Relaxed structures from a DFT study of these cases:
- the reaction O-H* + RuO4 → O-RuO3(OH)* on hydroxylated monoclinic ZrO2(-111), with 4.5 bridging OH per nm²
- RuO4 adsorbed on hydroxylated monoclinic ZrO2(-111), with 4.5 bridging OH per nm²

They can include metastable forms and reference structures, such as a clean host or a free molecule. Learned potentials proposed many of the starting structures, and made any amorphous part.

A slab (H12O82RuZr36), relaxed in r2SCAN+rVV10 with the first 45 atoms held:
131
Lattice="11.9703 0 0 -4.9808 11.1149 0 0 0 27.5" pbc="T T F"
H 0.136 2.003 6.001
H 6.455 5.707 6.001
H 0.808 9.414 6
H 7.439 2.71 6.131
H 1.79 6.416 6.131
H -3.862 10.115 6.135
O -0.314 2.757 6.399
O 6.005 6.461 6.4
O 0.357 10.167 6.4
O 7.946 3.331 6.665
O 2.297 7.037 6.664
O -3.355 10.739 6.665
O 10.665 0.424 7.316
O 5.014 4.129 7.315
O -0.636 7.834 7.316
O 4.15 0.677 7.63
O 8.146 0.699 7.563
Zr 9.684 2.355 7.648
O -1.501 4.382 7.631
O 2.496 4.404 7.561
Zr 4.033 6.059 7.648
O -3.154 8.109 7.562
O 4.819 8.087 7.63
Zr -1.617 9.764 7.648
Zr 3.741 2.632 8.046
Zr -1.91 6.337 8.046
Zr 4.411 10.042 8.046
Zr 6.226 0.108 8.101
Zr 0.575 3.813 8.1
Zr 6.894 7.518 8.101
O 1.75 2.014 8.175
O 8.07 5.719 8.178
O 2.42 9.424 8.178
Zr 0.501 0.4 8.405
Zr 6.821 4.106 8.405
Zr 1.17 7.811 8.405
O 5.89 2.14 8.743
O 0.24 5.845 8.743
O 6.559 9.55 8.743
O -0.659 2.231 9.026
O 5.661 5.936 9.027
O 0.01 9.641 9.027
O 8.57 3.07 9.241
O 2.919 6.775 9.241
O -2.731 10.48 9.24
O 3.8 3.019 9.995
O -1.852 6.713 9.978
O 4.456 10.412 9.99
O 6.684 0.185 10.334
O 1.041 3.892 10.316
O 7.34 7.603 10.304
O 0.244 0.321 10.545
O 6.56 4.02 10.544
O 0.922 7.726 10.545
Zr -0.084 5.729 10.837
Zr 6.224 9.443 10.841
Zr 5.55 2.038 10.871
O 4.249 0.463 11.027
O -1.402 4.172 11.021
O 4.912 7.873 11.059
Zr -0.279 2.343 11.164
Zr 6.05 6.039 11.161
Zr 0.391 9.741 11.173
Zr 8.618 3.554 11.254
Zr 2.97 7.245 11.282
Zr -2.682 10.966 11.256
O 9.733 1.725 11.406
O 4.099 5.435 11.442
O -1.561 9.141 11.391
Zr 8.419 0.162 11.592
Zr 2.8 3.854 11.602
Zr -2.876 7.577 11.56
O 1.792 1.883 11.895
O 8.108 5.581 11.86
O 2.455 9.251 11.929
O 7.299 2.004 12.119
O 1.649 5.689 12.1
O -4.01 9.4 12.089
O -1.091 6.639 12.408
O 5.209 10.318 12.433
O 4.554 2.892 12.476
O -0.234 2.799 13.179
O 6.111 6.511 13.187
O 0.436 10.199 13.205
O 8.974 3.665 13.393
O -2.336 11.015 13.371
O 3.312 7.307 13.535
O -3.194 7.461 13.649
O 8.079 0.059 13.692
O 2.52 3.788 13.734
Zr 1.501 1.766 14.015
Zr 7.858 5.482 14.014
Zr 2.178 9.178 14.069
O 0.268 0.197 14.3
Zr 7.751 2.096 14.335
O 6.568 3.893 14.328
Zr 2.026 5.739 14.345
Zr -3.51 9.497 14.312
Zr -1.087 6.956 14.354
O 0.939 7.561 14.427
Zr 5.247 10.716 14.365
Zr 4.597 3.215 14.494
O 0.081 5.154 14.621
O 6.494 8.969 14.749
O 9.831 1.538 14.779
Zr -1.362 3.551 14.773
Zr 5.126 7.407 14.762
O -1.47 8.918 14.783
Zr -0.692 10.917 14.79
O 5.827 1.494 14.863
O 3.311 1.663 15.019
O 4.236 5.337 15.076
O -2.336 5.471 15.126
O 3.982 9.209 15.118
O 6.91 6.47 15.645
O 0.425 2.645 15.741
O 1.046 10.001 15.771
O 8.651 3.127 16.037
O -2.644 10.524 16.03
H 0.979 3.283 16.211
H 1.89 0.161 16.434
O 2.168 5.516 16.43
H 1.546 10.561 16.372
H 8.187 3.842 16.486
H 6.903 6.111 16.542
O 4.021 3.583 16.67
O 4.415 6.991 16.783
H 1.53 5.764 17.103
Ru 4.262 5.25 17.194
O 5.897 5.044 17.648
O 3.402 5.326 18.642

A slab (H12O82RuZr36), relaxed in r2SCAN+rVV10 with the first 45 atoms held:
131
Lattice="11.9703 0 0 -4.9808 11.1149 0 0 0 27.5" pbc="T T F"
H 0.136 2.003 6.001
H 6.455 5.707 6.001
H 0.808 9.414 6
H 7.439 2.71 6.131
H 1.79 6.416 6.131
H -3.862 10.115 6.135
O -0.314 2.757 6.399
O 6.005 6.461 6.4
O 0.357 10.167 6.4
O 7.946 3.331 6.665
O 2.297 7.037 6.664
O -3.355 10.739 6.665
O 10.665 0.424 7.316
O 5.014 4.129 7.315
O -0.636 7.834 7.316
O 4.15 0.677 7.63
O 8.146 0.699 7.563
Zr 9.684 2.355 7.648
O -1.501 4.382 7.631
O 2.496 4.404 7.561
Zr 4.033 6.059 7.648
O -3.154 8.109 7.562
O 4.819 8.087 7.63
Zr -1.617 9.764 7.648
Zr 3.741 2.632 8.046
Zr -1.91 6.337 8.046
Zr 4.411 10.042 8.046
Zr 6.226 0.108 8.101
Zr 0.575 3.813 8.1
Zr 6.894 7.518 8.101
O 1.75 2.014 8.175
O 8.07 5.719 8.178
O 2.42 9.424 8.178
Zr 0.501 0.4 8.405
Zr 6.821 4.106 8.405
Zr 1.17 7.811 8.405
O 5.89 2.14 8.743
O 0.24 5.845 8.743
O 6.559 9.55 8.743
O -0.659 2.231 9.026
O 5.661 5.936 9.027
O 0.01 9.641 9.027
O 8.57 3.07 9.241
O 2.919 6.775 9.241
O -2.731 10.48 9.24
O 3.8 3.026 9.989
O -1.842 6.755 9.966
O 4.468 10.428 9.992
O 6.683 0.185 10.329
O 1.04 3.898 10.312
O 7.346 7.614 10.305
O 0.255 0.333 10.546
O 6.554 4.015 10.541
O 0.916 7.728 10.546
Zr -0.091 5.734 10.832
Zr 6.228 9.455 10.841
Zr 5.551 2.031 10.863
O 4.244 0.458 11.001
O -1.408 4.16 10.963
O 4.919 7.883 11.021
Zr 6.04 6.04 11.15
Zr -0.285 2.352 11.164
Zr 8.621 3.548 11.242
Zr 0.402 9.737 11.206
Zr 2.967 7.285 11.278
Zr -2.673 10.982 11.258
O 9.749 1.724 11.436
O 4.107 5.445 11.448
O -1.55 9.137 11.46
Zr 8.409 0.143 11.602
Zr 2.799 3.87 11.592
Zr -2.888 7.575 11.55
O 8.099 5.58 11.838
O 1.777 1.908 11.914
O 2.469 9.286 11.919
O 7.307 1.99 12.102
O 1.658 5.685 12.079
O -3.997 9.425 12.1
O -1.225 6.486 12.39
O 5.229 10.313 12.449
O 4.519 2.869 12.458
O -0.206 2.908 13.2
O 6.146 6.552 13.185
O 0.477 10.335 13.205
O 9 3.669 13.37
O 3.403 7.346 13.434
O -2.302 11.101 13.39
O 8.097 0.062 13.711
O 2.538 3.883 13.747
O -3.204 7.48 13.672
O 0.818 7.626 13.713
Zr 1.515 1.832 14.035
Zr 7.884 5.46 13.971
O 6.555 3.909 14.112
Zr 2.153 9.154 14.136
O 0.287 0.231 14.279
Zr 7.731 2.094 14.303
Zr 1.989 5.901 14.262
Zr -1.086 7.012 14.292
Zr -3.482 9.535 14.301
Zr 4.598 3.293 14.447
Zr 5.268 10.749 14.371
Zr 5.116 7.437 14.703
O 5.8 1.531 14.787
O 9.834 1.577 14.791
Zr -1.375 3.579 14.778
O 0.153 5.297 14.824
O 6.561 8.943 14.826
O -1.451 8.951 14.777
Zr -0.668 11.012 14.768
O 3.299 1.802 15.112
O -2.332 5.484 15.091
O 4.052 9.224 15.076
O 4.113 5.395 15.173
O 6.742 6.144 15.747
O 0.383 2.652 15.757
O 2.065 7.436 15.789
O 0.997 10.021 15.765
O 8.56 3.185 15.982
O -2.623 10.567 16.024
H 0.889 3.219 16.349
H 1.902 0.194 16.436
H 8.07 3.89 16.422
H 7.24 6.633 16.413
H 0.883 9.317 16.414
H 2.761 7.476 16.459
O 5.164 3.756 16.591
O 4.596 7.104 16.823
Ru 4.751 5.356 17.183
O 3.283 5.071 17.953
O 5.953 5.488 18.363

A slab (H12O82RuZr36), relaxed in r2SCAN+rVV10 with the first 45 atoms held:
131
Lattice="11.9703 0 0 -4.9808 11.1149 0 0 0 27.5" pbc="T T F"
H 0.136 2.003 6.001
H 6.455 5.707 6.001
H 0.808 9.414 6
H 7.439 2.71 6.131
H 1.79 6.416 6.131
H -3.862 10.115 6.135
O -0.314 2.757 6.399
O 6.005 6.461 6.4
O 0.357 10.167 6.4
O 7.946 3.331 6.665
O 2.297 7.037 6.664
O -3.355 10.739 6.665
O 10.665 0.424 7.316
O 5.014 4.129 7.315
O -0.636 7.834 7.316
O 4.15 0.677 7.63
O 8.146 0.699 7.563
Zr 9.684 2.355 7.648
O -1.501 4.382 7.631
O 2.496 4.404 7.561
Zr 4.033 6.059 7.648
O -3.154 8.109 7.562
O 4.819 8.087 7.63
Zr -1.617 9.764 7.648
Zr 3.741 2.632 8.046
Zr -1.91 6.337 8.046
Zr 4.411 10.042 8.046
Zr 6.226 0.108 8.101
Zr 0.575 3.813 8.1
Zr 6.894 7.518 8.101
O 1.75 2.014 8.175
O 8.07 5.719 8.178
O 2.42 9.424 8.178
Zr 0.501 0.4 8.405
Zr 6.821 4.106 8.405
Zr 1.17 7.811 8.405
O 5.89 2.14 8.743
O 0.24 5.845 8.743
O 6.559 9.55 8.743
O -0.659 2.231 9.026
O 5.661 5.936 9.027
O 0.01 9.641 9.027
O 8.57 3.07 9.241
O 2.919 6.775 9.241
O -2.731 10.48 9.24
O 3.805 3.018 9.993
O -1.848 6.728 9.976
O 4.465 10.419 9.991
O 6.684 0.193 10.323
O 1.04 3.9 10.316
O 7.344 7.611 10.308
O 0.24 0.317 10.544
O 6.557 4.017 10.544
O 0.915 7.724 10.548
Zr -0.088 5.735 10.84
Zr 6.225 9.444 10.846
Zr 5.554 2.035 10.863
O 4.243 0.467 11.007
O -1.403 4.168 11.003
O 4.912 7.873 11.033
Zr -0.28 2.343 11.167
Zr 8.623 3.551 11.25
Zr 6.044 6.04 11.155
Zr 0.386 9.749 11.169
Zr 2.969 7.255 11.287
Zr -2.684 10.976 11.257
O 9.742 1.719 11.412
O 4.1 5.437 11.445
O -1.56 9.145 11.416
Zr 8.422 0.157 11.587
Zr 2.787 3.86 11.59
Zr -2.877 7.579 11.562
O 8.11 5.58 11.844
O 1.778 1.882 11.884
O 2.448 9.277 11.892
O 7.305 1.99 12.111
O 1.646 5.695 12.111
O -4.003 9.413 12.101
O -1.129 6.594 12.413
O 4.55 2.882 12.478
O 5.2 10.286 12.453
O -0.231 2.825 13.186
O 6.134 6.551 13.18
O 0.44 10.257 13.192
O 8.997 3.656 13.381
O -2.313 11.075 13.388
O 3.325 7.368 13.48
O 8.088 0.042 13.697
O 2.479 3.774 13.677
O -3.196 7.47 13.66
Zr 1.509 1.791 14.027
Zr 7.888 5.467 13.988
Zr 2.18 9.188 14.024
O 6.568 3.891 14.212
O 0.897 7.591 14.205
O 0.257 0.189 14.25
Zr 7.741 2.09 14.319
Zr 2.007 5.758 14.337
Zr -3.514 9.516 14.309
Zr 4.596 3.281 14.45
Zr -1.093 6.98 14.351
Zr 5.247 10.691 14.389
O 0.092 5.18 14.718
O 9.822 1.52 14.794
Zr -1.363 3.544 14.783
Zr 5.116 7.344 14.752
O -1.473 8.947 14.783
O 6.511 8.939 14.826
Zr -0.683 10.967 14.784
O 5.825 1.51 14.856
O 4.14 5.367 14.879
O 3.321 1.761 15.096
O -2.343 5.473 15.122
O 3.972 9.157 15.165
O 0.373 2.584 15.743
O 6.865 6.292 15.651
O 1.05 9.98 15.753
O 8.609 3.143 16.009
O -2.656 10.568 16.02
H 0.935 3.198 16.244
O 2.331 4.432 16.328
O 2.36 6.75 16.334
H 1.557 10.555 16.335
H 1.875 0.199 16.432
H 8.135 3.874 16.421
H 7.229 6.579 16.491
H 2.692 7.649 16.483
O 4.851 4.017 16.901
O 4.739 6.736 16.921
Ru 3.698 5.299 17.049
O 3.261 5.393 18.67

A slab (H12O82RuZr36), relaxed in r2SCAN+rVV10 with the first 45 atoms held:
131
Lattice="11.9703 0 0 -4.9808 11.1149 0 0 0 27.5" pbc="T T F"
H 0.136 2.003 6.001
H 6.455 5.707 6.001
H 0.808 9.414 6
H 7.439 2.71 6.131
H 1.79 6.416 6.131
H -3.862 10.115 6.135
O -0.314 2.757 6.399
O 6.005 6.461 6.4
O 0.357 10.167 6.4
O 7.946 3.331 6.665
O 2.297 7.037 6.664
O -3.355 10.739 6.665
O 10.665 0.424 7.316
O 5.014 4.129 7.315
O -0.636 7.834 7.316
O 4.15 0.677 7.63
O 8.146 0.699 7.563
Zr 9.684 2.355 7.648
O -1.501 4.382 7.631
O 2.496 4.404 7.561
Zr 4.033 6.059 7.648
O -3.154 8.109 7.562
O 4.819 8.087 7.63
Zr -1.617 9.764 7.648
Zr 3.741 2.632 8.046
Zr -1.91 6.337 8.046
Zr 4.411 10.042 8.046
Zr 6.226 0.108 8.101
Zr 0.575 3.813 8.1
Zr 6.894 7.518 8.101
O 1.75 2.014 8.175
O 8.07 5.719 8.178
O 2.42 9.424 8.178
Zr 0.501 0.4 8.405
Zr 6.821 4.106 8.405
Zr 1.17 7.811 8.405
O 5.89 2.14 8.743
O 0.24 5.845 8.743
O 6.559 9.55 8.743
O -0.659 2.231 9.026
O 5.661 5.936 9.027
O 0.01 9.641 9.027
O 8.57 3.07 9.241
O 2.919 6.775 9.241
O -2.731 10.48 9.24
O 3.8 3.021 9.982
O -1.855 6.716 9.989
O 4.467 10.423 9.989
O 6.687 0.194 10.315
O 1.031 3.905 10.317
O 7.357 7.604 10.32
O 0.239 0.312 10.546
O 6.562 4.02 10.547
O 0.912 7.727 10.545
Zr 5.564 2.03 10.841
Zr -0.091 5.739 10.846
Zr 6.233 9.441 10.847
O 4.244 0.465 10.998
O -1.404 4.167 11.019
O 4.917 7.874 11.013
Zr -0.285 2.341 11.176
Zr 6.039 6.044 11.171
Zr 0.387 9.752 11.166
Zr 8.621 3.555 11.27
Zr 2.97 7.267 11.26
Zr -2.682 10.967 11.257
O 9.742 1.725 11.427
O 4.093 5.435 11.423
O -1.558 9.136 11.421
Zr 8.425 0.157 11.584
Zr 2.772 3.868 11.572
Zr -2.871 7.565 11.591
O 1.773 1.879 11.868
O 8.097 5.575 11.891
O 2.446 9.286 11.888
O 7.305 1.994 12.106
O 1.653 5.708 12.111
O -3.995 9.399 12.114
O 4.524 2.873 12.424
O -1.106 6.589 12.442
O 5.208 10.289 12.444
O -0.234 2.817 13.213
O 6.099 6.546 13.199
O 0.461 10.271 13.181
O 9.008 3.669 13.424
O 3.332 7.374 13.398
O -2.303 11.082 13.386
O 8.105 0.051 13.693
O 2.44 3.754 13.672
O -3.202 7.446 13.7
Zr 1.532 1.777 14.011
Zr 7.838 5.478 14.031
Zr 2.194 9.207 14.03
O 0.266 0.166 14.23
O 6.571 3.879 14.206
Zr 7.744 2.077 14.331
Zr 2.124 5.791 14.314
O 0.944 7.588 14.299
Zr -3.542 9.496 14.322
Zr 4.587 3.266 14.356
Zr -1.053 6.977 14.394
Zr 5.269 10.673 14.385
O 5.818 1.485 14.802
O 9.833 1.518 14.845
Zr -1.346 3.506 14.833
O 0.183 5.166 14.806
O 4.178 5.224 14.767
Zr 4.973 7.254 14.785
O -1.461 8.945 14.752
Zr -0.677 10.986 14.765
O 6.51 8.903 14.868
O 3.316 1.781 15.121
O 3.996 9.166 15.108
O -2.346 5.479 15.183
O 0.429 2.496 15.742
O 6.681 6.234 15.754
O 0.995 9.961 15.765
O 8.514 3.125 16.041
O 3.03 6.829 16.042
O -2.647 10.547 16.022
H 0.648 9.191 16.231
H 1.879 0.18 16.428
H 0.904 3.043 16.374
H 8.001 3.847 16.423
H 7.191 6.722 16.409
H 2.618 7.594 16.458
O -0.769 7.011 16.806
O -1.084 4.238 17.19
Ru -1.554 5.789 17.714
O 8.744 5.98 17.792
O -0.971 5.948 19.278

A slab (H12O82RuZr36), relaxed in r2SCAN+rVV10 with the first 45 atoms held:
131
Lattice="11.9703 0 0 -4.9808 11.1149 0 0 0 27.5" pbc="T T F"
H 0.136 2.003 6.001
H 6.455 5.707 6.001
H 0.808 9.414 6
H 7.439 2.71 6.131
H 1.79 6.416 6.131
H -3.862 10.115 6.135
O -0.314 2.757 6.399
O 6.005 6.461 6.4
O 0.357 10.167 6.4
O 7.946 3.331 6.665
O 2.297 7.037 6.664
O -3.355 10.739 6.665
O 10.665 0.424 7.316
O 5.014 4.129 7.315
O -0.636 7.834 7.316
O 4.15 0.677 7.63
O 8.146 0.699 7.563
Zr 9.684 2.355 7.648
O -1.501 4.382 7.631
O 2.496 4.404 7.561
Zr 4.033 6.059 7.648
O -3.154 8.109 7.562
O 4.819 8.087 7.63
Zr -1.617 9.764 7.648
Zr 3.741 2.632 8.046
Zr -1.91 6.337 8.046
Zr 4.411 10.042 8.046
Zr 6.226 0.108 8.101
Zr 0.575 3.813 8.1
Zr 6.894 7.518 8.101
O 1.75 2.014 8.175
O 8.07 5.719 8.178
O 2.42 9.424 8.178
Zr 0.501 0.4 8.405
Zr 6.821 4.106 8.405
Zr 1.17 7.811 8.405
O 5.89 2.14 8.743
O 0.24 5.845 8.743
O 6.559 9.55 8.743
O -0.659 2.231 9.026
O 5.661 5.936 9.027
O 0.01 9.641 9.027
O 8.57 3.07 9.241
O 2.919 6.775 9.241
O -2.731 10.48 9.24
O 3.803 3.015 9.99
O -1.852 6.724 9.979
O 4.46 10.41 9.99
O 6.686 0.186 10.323
O 1.035 3.896 10.312
O 7.344 7.607 10.313
O 0.242 0.316 10.544
O 6.557 4.016 10.545
O 0.919 7.729 10.544
Zr -0.095 5.735 10.834
Zr 6.229 9.444 10.845
Zr 5.563 2.028 10.854
O 4.247 0.467 11.014
O -1.403 4.168 11.016
O 4.916 7.872 11.053
Zr -0.283 2.339 11.168
Zr 6.048 6.037 11.17
Zr 0.389 9.745 11.176
Zr 8.618 3.553 11.259
Zr 2.974 7.257 11.278
Zr -2.68 10.969 11.258
O 9.738 1.722 11.408
O 4.091 5.434 11.442
O -1.557 9.141 11.414
Zr 8.422 0.159 11.589
Zr 2.779 3.859 11.575
Zr -2.879 7.573 11.573
O 1.782 1.879 11.885
O 8.113 5.578 11.857
O 2.454 9.262 11.916
O 7.299 1.993 12.112
O 1.644 5.703 12.086
O -3.998 9.407 12.101
O -1.109 6.61 12.417
O 5.209 10.309 12.437
O 4.552 2.896 12.459
O -0.23 2.811 13.188
O 6.107 6.482 13.193
O 0.452 10.255 13.193
O 8.974 3.647 13.394
O -2.313 11.057 13.388
O 3.329 7.332 13.521
O 8.088 0.051 13.688
O 2.48 3.779 13.677
O -3.202 7.457 13.669
Zr 1.506 1.781 14.027
Zr 7.861 5.465 14.022
Zr 2.187 9.197 14.058
O 0.272 0.18 14.277
Zr 7.75 2.081 14.341
O 6.567 3.871 14.29
Zr 2.025 5.766 14.293
O 0.914 7.591 14.3
Zr -3.504 9.504 14.321
Zr 4.597 3.247 14.411
Zr -1.088 6.961 14.361
Zr 5.253 10.699 14.373
O 0.118 5.165 14.717
O 5.804 1.491 14.803
O 9.83 1.523 14.782
Zr -1.357 3.541 14.789
Zr 5.125 7.374 14.796
O -1.469 8.925 14.796
O 6.507 8.926 14.758
Zr -0.679 10.965 14.779
O 3.317 1.758 15.083
O 4.053 5.25 15.079
O -2.323 5.454 15.11
O 3.989 9.198 15.133
O 0.393 2.586 15.739
O 6.839 6.308 15.671
O 1.032 10.002 15.763
O 8.653 3.133 16.029
O -2.626 10.563 16.024
H 0.956 3.104 16.334
H 1.912 0.195 16.443
O 2.228 6.253 16.375
H 0.827 9.294 16.383
H 8.209 3.861 16.477
H 6.556 5.826 16.459
O 4.618 7.12 16.864
O 2.652 3.787 17.086
O 5.127 4.618 17.234
Ru 3.523 5.256 17.202
H 4.053 7.843 17.161
O 3.316 5.852 18.762

A slab (H12O82RuZr36), relaxed in r2SCAN+rVV10 with the first 45 atoms held:
131
Lattice="11.9703 0 0 -4.9808 11.1149 0 0 0 27.5" pbc="T T F"
H 0.136 2.003 6.001
H 6.455 5.707 6.001
H 0.808 9.414 6
H 7.439 2.71 6.131
H 1.79 6.416 6.131
H -3.862 10.115 6.135
O -0.314 2.757 6.399
O 6.005 6.461 6.4
O 0.357 10.167 6.4
O 7.946 3.331 6.665
O 2.297 7.037 6.664
O -3.355 10.739 6.665
O 10.665 0.424 7.316
O 5.014 4.129 7.315
O -0.636 7.834 7.316
O 4.15 0.677 7.63
O 8.146 0.699 7.563
Zr 9.684 2.355 7.648
O -1.501 4.382 7.631
O 2.496 4.404 7.561
Zr 4.033 6.059 7.648
O -3.154 8.109 7.562
O 4.819 8.087 7.63
Zr -1.617 9.764 7.648
Zr 3.741 2.632 8.046
Zr -1.91 6.337 8.046
Zr 4.411 10.042 8.046
Zr 6.226 0.108 8.101
Zr 0.575 3.813 8.1
Zr 6.894 7.518 8.101
O 1.75 2.014 8.175
O 8.07 5.719 8.178
O 2.42 9.424 8.178
Zr 0.501 0.4 8.405
Zr 6.821 4.106 8.405
Zr 1.17 7.811 8.405
O 5.89 2.14 8.743
O 0.24 5.845 8.743
O 6.559 9.55 8.743
O -0.659 2.231 9.026
O 5.661 5.936 9.027
O 0.01 9.641 9.027
O 8.57 3.07 9.241
O 2.919 6.775 9.241
O -2.731 10.48 9.24
O 3.798 3.009 9.978
O -1.864 6.707 9.989
O 4.47 10.429 9.995
O 6.691 0.188 10.317
O 1.02 3.898 10.304
O 7.354 7.595 10.333
O 0.24 0.315 10.544
O 6.572 4.021 10.545
O 0.913 7.731 10.545
Zr 5.566 2.024 10.837
Zr -0.096 5.738 10.84
Zr 6.22 9.448 10.871
O 4.248 0.467 11.021
O 4.919 7.873 11.027
O -1.408 4.168 11.058
Zr -0.27 2.334 11.16
Zr 6.041 6.036 11.173
Zr 0.391 9.752 11.164
Zr 8.621 3.54 11.282
Zr 2.968 7.26 11.256
Zr -2.682 10.964 11.254
O 9.749 1.73 11.442
O 4.09 5.436 11.392
O -1.567 9.136 11.406
Zr 8.45 0.149 11.602
Zr 2.774 3.872 11.56
Zr -2.882 7.572 11.592
O 1.788 1.876 11.86
O 8.106 5.546 11.929
O 2.461 9.293 11.895
O 7.299 1.984 12.1
O 1.64 5.695 12.089
O -4.002 9.413 12.119
O 4.56 2.933 12.409
O -1.112 6.613 12.433
O 5.223 10.302 12.476
O -0.208 2.807 13.186
O 6.087 6.495 13.205
O 0.435 10.21 13.179
O 3.314 7.309 13.371
O -2.327 11.074 13.393
O 8.963 3.603 13.534
O 2.456 3.757 13.65
O 8.17 0.082 13.734
O -3.222 7.469 13.693
Zr 1.539 1.777 14.014
Zr 2.171 9.176 14.016
Zr 7.828 5.474 14.069
O 0.248 0.189 14.327
Zr 7.677 2.035 14.345
Zr 2.14 5.792 14.312
O 0.937 7.607 14.298
Zr -3.549 9.507 14.336
Zr 4.563 3.251 14.354
O 6.589 3.857 14.427
Zr -1.074 7.012 14.365
Zr 5.267 10.626 14.494
O 5.732 1.449 14.622
O 0.174 5.264 14.749
Zr -1.193 3.702 14.762
O 4.181 5.213 14.784
Zr 4.958 7.212 14.79
O -1.469 8.949 14.78
Zr -0.692 10.961 14.772
O 6.496 8.906 14.865
O 3.98 9.072 15.019
O 9.886 1.633 15.074
O 3.315 1.765 15.125
O -2.338 5.504 15.118
O 0.59 2.765 15.645
O 1.095 10.055 15.741
O 6.697 6.297 15.771
O 3.004 6.818 16.03
O -2.652 10.536 16.037
H 1.649 10.692 16.212
O 7.82 1.815 16.43
H 7.196 6.86 16.37
H 2.556 7.57 16.434
H 1.862 0.134 16.488
H 0.576 2.396 16.538
O 4.685 10.993 16.669
O 10.066 3.285 16.783
H 7.182 2.064 17.104
Ru 9.911 1.545 17.194
O -0.423 1.336 17.644
O 9.053 1.622 18.643

A slab (H12O78Zr36), relaxed in r2SCAN+rVV10 with the first 45 atoms held:
126
Lattice="11.9703 0 0 -4.9808 11.1149 0 0 0 27.5" pbc="T T F"
H 0.136 2.003 6.001
H 6.455 5.707 6.001
H 0.808 9.414 6
H 7.439 2.71 6.131
H 1.79 6.416 6.131
H -3.862 10.115 6.135
O -0.314 2.757 6.399
O 6.005 6.461 6.4
O 0.357 10.167 6.4
O 7.946 3.331 6.665
O 2.297 7.037 6.664
O -3.355 10.739 6.665
O 10.665 0.424 7.316
O 5.014 4.129 7.315
O -0.636 7.834 7.316
O 4.15 0.677 7.63
O 8.146 0.699 7.563
Zr 9.684 2.355 7.648
O -1.501 4.382 7.631
O 2.496 4.404 7.561
Zr 4.033 6.059 7.648
O -3.154 8.109 7.562
O 4.819 8.087 7.63
Zr -1.617 9.764 7.648
Zr 3.741 2.632 8.046
Zr -1.91 6.337 8.046
Zr 4.411 10.042 8.046
Zr 6.226 0.108 8.101
Zr 0.575 3.813 8.1
Zr 6.894 7.518 8.101
O 1.75 2.014 8.175
O 8.07 5.719 8.178
O 2.42 9.424 8.178
Zr 0.501 0.4 8.405
Zr 6.821 4.106 8.405
Zr 1.17 7.811 8.405
O 5.89 2.14 8.743
O 0.24 5.845 8.743
O 6.559 9.55 8.743
O -0.659 2.231 9.026
O 5.661 5.936 9.027
O 0.01 9.641 9.027
O 8.57 3.07 9.241
O 2.919 6.775 9.241
O -2.731 10.48 9.24
O 3.791 3.016 9.979
O -1.86 6.707 9.996
O 4.473 10.431 9.992
O 6.68 0.178 10.305
O 1.028 3.903 10.304
O 7.359 7.599 10.334
O 0.244 0.309 10.54
O 6.566 4.029 10.542
O 0.912 7.726 10.548
Zr 5.563 2.027 10.839
Zr -0.097 5.733 10.847
Zr 6.228 9.443 10.858
O 4.25 0.461 11.036
O -1.411 4.167 11.036
O 4.921 7.881 11.026
Zr -0.27 2.329 11.126
Zr 6.041 6.041 11.18
Zr 0.392 9.743 11.169
Zr 8.608 3.539 11.284
Zr 2.969 7.269 11.26
Zr -2.676 10.956 11.257
O 9.76 1.73 11.444
O 4.088 5.446 11.405
O -1.569 9.126 11.408
Zr 8.422 0.169 11.585
Zr 2.776 3.877 11.572
Zr -2.878 7.557 11.608
O 1.792 1.868 11.864
O 8.098 5.552 11.927
O 2.461 9.297 11.889
O 7.295 1.983 12.057
O 1.652 5.705 12.107
O -4.001 9.403 12.132
O 4.548 2.94 12.409
O -1.108 6.59 12.457
O 5.232 10.326 12.46
O -0.16 2.88 13.129
O 6.088 6.517 13.209
O 0.433 10.163 13.19
O 3.33 7.375 13.396
O -2.318 11.073 13.398
O 8.94 3.608 13.491
O 8.129 0.071 13.699
O 2.449 3.749 13.675
O -3.217 7.439 13.717
Zr 1.569 1.782 14.016
Zr 2.183 9.188 14.033
Zr 7.824 5.461 14.075
O 0.268 0.207 14.314
Zr 2.142 5.8 14.331
O 0.941 7.587 14.337
Zr -3.541 9.494 14.336
Zr 7.714 2.022 14.437
Zr 4.576 3.254 14.356
O 6.585 3.857 14.416
Zr -1.062 6.953 14.4
Zr 5.258 10.719 14.403
O 5.704 1.428 14.598
Zr -1.22 3.571 14.649
O 0.199 5.187 14.777
O 4.182 5.235 14.767
Zr 4.969 7.269 14.794
O -1.471 8.906 14.788
Zr -0.68 10.952 14.773
O 9.857 1.626 14.945
O 6.497 8.941 14.859
O 3.3 1.773 15.142
O -2.329 5.404 15.146
O 3.999 9.197 15.106
O 0.391 2.588 15.733
O 6.69 6.316 15.772
O 1.096 10.057 15.758
O 3.049 6.864 16.034
O -2.615 10.539 16.039
H 0.018 1.834 16.202
H 1.632 10.714 16.224
O 7.712 1.978 16.446
H 7.199 6.874 16.367
H 2.601 7.612 16.446
H 1.971 0.196 16.457
H 6.916 2.214 16.929
